Relaxed crystal structures

VWC (P21212), relaxed in r2SCAN:
{"group": "P2_12_12", "cell": {"a": 5.126, "b": 4.608, "c": 5.906}, "sites": [["W", "4c", 0.8301, 0.2444, 0.8668], ["V", "4c", 0.6762, 0.7623, 0.6306], ["C", "2a", 0, 0, 0.1407], ["C", "2b", 0, 0.5, 0.6137]]}

Sc2W4Si3C3 (C2/m), relaxed in r2SCAN:
{"group": "C2/m", "cell": {"a": 5.301, "b": 9.263, "c": 6.761, "beta": 105.26}, "sites": [["W", "8j", 0.1161, 0.3368, 0.3318], ["Sc", "4i", 0.0875, 0, 0.2699], ["Si", "2b", 0, 0.5, 0], ["Si", "4e", 0.25, 0.25, 0], ["C", "2d", 0.5, 0, 0.5], ["C", "4h", 0, 0.1643, 0.5]]}

W3SiC (Cmcm), relaxed in r2SCAN:
{"group": "Cmcm", "cell": {"a": 3.213, "b": 10.293, "c": 7.866}, "sites": [["W", "8f", 0, 0.1348, 0.0545], ["W", "4c", 0, 0.4359, 0.25], ["Si", "4c", 0, 0.7535, 0.25], ["C", "4b", 0, 0.5, 0]]}

ScWC (F-43m), relaxed in r2SCAN:
{"group": "F-43m", "cell": {"a": 8.789}, "sites": [["W", "16e", 0.8786, 0.8786, 0.8786], ["Sc", "16e", 0.3722, 0.3722, 0.3722], ["C", "16e", 0.118, 0.118, 0.118]]}

YW4C4 (I4/m), relaxed in r2SCAN:
{"group": "I4/m", "cell": {"a": 8.368, "c": 3.219}, "sites": [["Y", "2a", 0, 0, 0], ["W", "8h", 0.1776, 0.372, 0], ["C", "8h", 0.4013, 0.2731, 0]]}

CaW4C4 (I4/m), relaxed in PBEsol:
{"group": "I4/m", "cell": {"a": 8.33, "c": 3.223}, "sites": [["Ca", "2a", 0, 0, 0], ["W", "8h", 0.1794, 0.3741, 0], ["C", "8h", 0.3997, 0.2697, 0]]}

SrW4C4 (I4/m), relaxed in r2SCAN:
{"group": "I4/m", "cell": {"a": 8.375, "c": 3.372}, "sites": [["Sr", "2a", 0, 0, 0], ["W", "8h", 0.1788, 0.3721, 0], ["C", "8h", 0.3974, 0.2594, 0]]}

YbW4C4 (I4/m), relaxed in r2SCAN:
{"group": "I4/m", "cell": {"a": 8.349, "c": 3.216}, "sites": [["Yb", "2a", 0, 0, 0], ["W", "8h", 0.1791, 0.3748, 0], ["C", "8h", 0.4002, 0.2727, 0]]}
